Relaxed structures from a DFT study of atomic H adsorbed on Co/Si-terminated CoSi2(110)

They can include metastable forms and reference structures, such as a clean host or a free molecule. Learned potentials proposed many of the starting structures, and made any amorphous part.

A slab (Co30HSi60), relaxed in rev-vdW-DF2 with the first 54 atoms held:
91
Lattice="11.3475 0 0 -3.7825 10.6985 0 0 0 22.5" pbc="T T F"
Co 0 0 6
Si 6.935 0.446 6
Si 9.456 1.337 6
Co 5.043 1.783 6
Si 0.63 2.229 6
Si 3.152 3.12 6
Co -1.261 3.566 6
Si 5.674 4.012 6
Si 8.195 4.904 6
Co 3.783 5.349 6
Si -0.63 5.795 6
Si 1.891 6.687 6
Co -2.522 7.132 6
Si 4.413 7.578 6
Si 6.935 8.47 6
Co 2.522 8.915 6
Si -1.891 9.361 6
Si 0.63 10.253 6
Si 1.261 0.446 7.891
Co 8.195 0.892 7.891
Si 3.783 1.337 7.891
Si 6.304 2.229 7.891
Co 1.891 2.675 7.891
Si 8.826 3.12 7.891
Si 0 4.012 7.891
Co 6.935 4.458 7.891
Si 2.522 4.904 7.891
Si 5.043 5.795 7.891
Co 0.63 6.241 7.891
Si 7.565 6.687 7.891
Si -1.261 7.578 7.891
Co 5.674 8.024 7.891
Si 1.261 8.47 7.891
Si 3.782 9.361 7.891
Co -0.63 9.807 7.891
Si 6.304 10.253 7.891
Co 0 0 9.783
Si 6.935 0.446 9.783
Si 9.456 1.337 9.783
Co 5.043 1.783 9.783
Si 0.63 2.229 9.783
Si 3.152 3.12 9.783
Co -1.261 3.566 9.783
Si 5.674 4.012 9.783
Si 8.195 4.904 9.783
Co 3.783 5.349 9.783
Si -0.63 5.795 9.783
Si 1.891 6.687 9.783
Co -2.522 7.132 9.783
Si 4.413 7.578 9.783
Si 6.935 8.47 9.783
Co 2.522 8.915 9.783
Si -1.891 9.361 9.783
Si 0.63 10.253 9.783
Co 8.204 0.891 11.611
Co 6.922 4.44 11.639
Co 5.683 8.034 11.615
Si 1.251 0.442 11.693
Si 3.825 1.339 11.71
Si 6.316 2.224 11.669
Co 1.914 2.673 11.706
Si 8.834 3.118 11.703
Si -0.004 4.007 11.69
Si 2.534 4.913 11.69
Si 5.043 5.821 11.658
Co 0.625 6.243 11.671
Si 7.572 6.682 11.699
Si -1.274 7.586 11.693
Si 1.274 8.48 11.694
Si 3.782 9.357 11.685
Co -0.628 9.817 11.665
Si 6.317 10.261 11.706
Si 0.561 2.206 13.494
Si 3.28 3.152 13.487
Co 3.825 5.37 13.543
Si -0.681 5.781 13.507
Si 1.962 6.704 13.487
Si -1.912 9.369 13.523
Si 0.679 10.293 13.5
Si 7.049 0.415 13.554
Si 9.399 1.308 13.577
Co 5.167 1.781 13.602
Co 10.073 3.565 13.567
Si 5.741 4.104 13.607
Si 8.144 4.91 13.561
Co -2.527 7.146 13.567
Si 4.467 7.609 13.56
Si 6.88 8.453 13.554
Co 2.544 8.926 13.565
Co 7.559 10.693 13.574
H 6.063 2.768 14.562

A slab (Co30HSi60), relaxed in rev-vdW-DF2 with the first 54 atoms held:
91
Lattice="11.3475 0 0 -3.7825 10.6985 0 0 0 22.5" pbc="T T F"
Co 0 0 6
Si 6.935 0.446 6
Si 9.456 1.337 6
Co 5.043 1.783 6
Si 0.63 2.229 6
Si 3.152 3.12 6
Co -1.261 3.566 6
Si 5.674 4.012 6
Si 8.195 4.904 6
Co 3.783 5.349 6
Si -0.63 5.795 6
Si 1.891 6.687 6
Co -2.522 7.132 6
Si 4.413 7.578 6
Si 6.935 8.47 6
Co 2.522 8.915 6
Si -1.891 9.361 6
Si 0.63 10.253 6
Si 1.261 0.446 7.891
Co 8.195 0.892 7.891
Si 3.783 1.337 7.891
Si 6.304 2.229 7.891
Co 1.891 2.675 7.891
Si 8.826 3.12 7.891
Si 0 4.012 7.891
Co 6.935 4.458 7.891
Si 2.522 4.904 7.891
Si 5.043 5.795 7.891
Co 0.63 6.241 7.891
Si 7.565 6.687 7.891
Si -1.261 7.578 7.891
Co 5.674 8.024 7.891
Si 1.261 8.47 7.891
Si 3.782 9.361 7.891
Co -0.63 9.807 7.891
Si 6.304 10.253 7.891
Co 0 0 9.783
Si 6.935 0.446 9.783
Si 9.456 1.337 9.783
Co 5.043 1.783 9.783
Si 0.63 2.229 9.783
Si 3.152 3.12 9.783
Co -1.261 3.566 9.783
Si 5.674 4.012 9.783
Si 8.195 4.904 9.783
Co 3.783 5.349 9.783
Si -0.63 5.795 9.783
Si 1.891 6.687 9.783
Co -2.522 7.132 9.783
Si 4.413 7.578 9.783
Si 6.935 8.47 9.783
Co 2.522 8.915 9.783
Si -1.891 9.361 9.783
Si 0.63 10.253 9.783
Co 1.887 2.682 11.624
Co 6.941 4.47 11.636
Co 0.631 6.234 11.617
Co 5.691 8.018 11.627
Si 1.251 0.461 11.686
Co 8.19 0.892 11.667
Si 3.78 1.346 11.706
Si 6.309 2.242 11.671
Si 8.836 3.13 11.695
Si -0.011 4.009 11.704
Si 2.532 4.91 11.705
Si 5.03 5.793 11.695
Si 7.585 6.693 11.698
Si -1.258 7.562 11.685
Si 1.268 8.459 11.71
Si 3.797 9.356 11.673
Co -0.622 9.809 11.7
Si 6.313 10.249 11.692
Si -1.972 9.33 13.445
Si 9.472 1.358 13.512
Co 5.07 1.852 13.519
Si 0.664 2.24 13.544
Si 3.124 3.119 13.544
Si 5.686 4.056 13.537
Si 8.188 4.888 13.533
Si 4.475 7.567 13.542
Co 2.594 8.869 13.523
Co 11.336 0.007 13.564
Si 6.885 0.425 13.551
Co -1.258 3.577 13.577
Co 3.783 5.361 13.58
Si -0.584 5.823 13.551
Si 1.848 6.663 13.554
Co -2.515 7.115 13.568
Si 6.916 8.455 13.559
Si 0.681 10.264 13.58
H 0.022 10.02 14.934
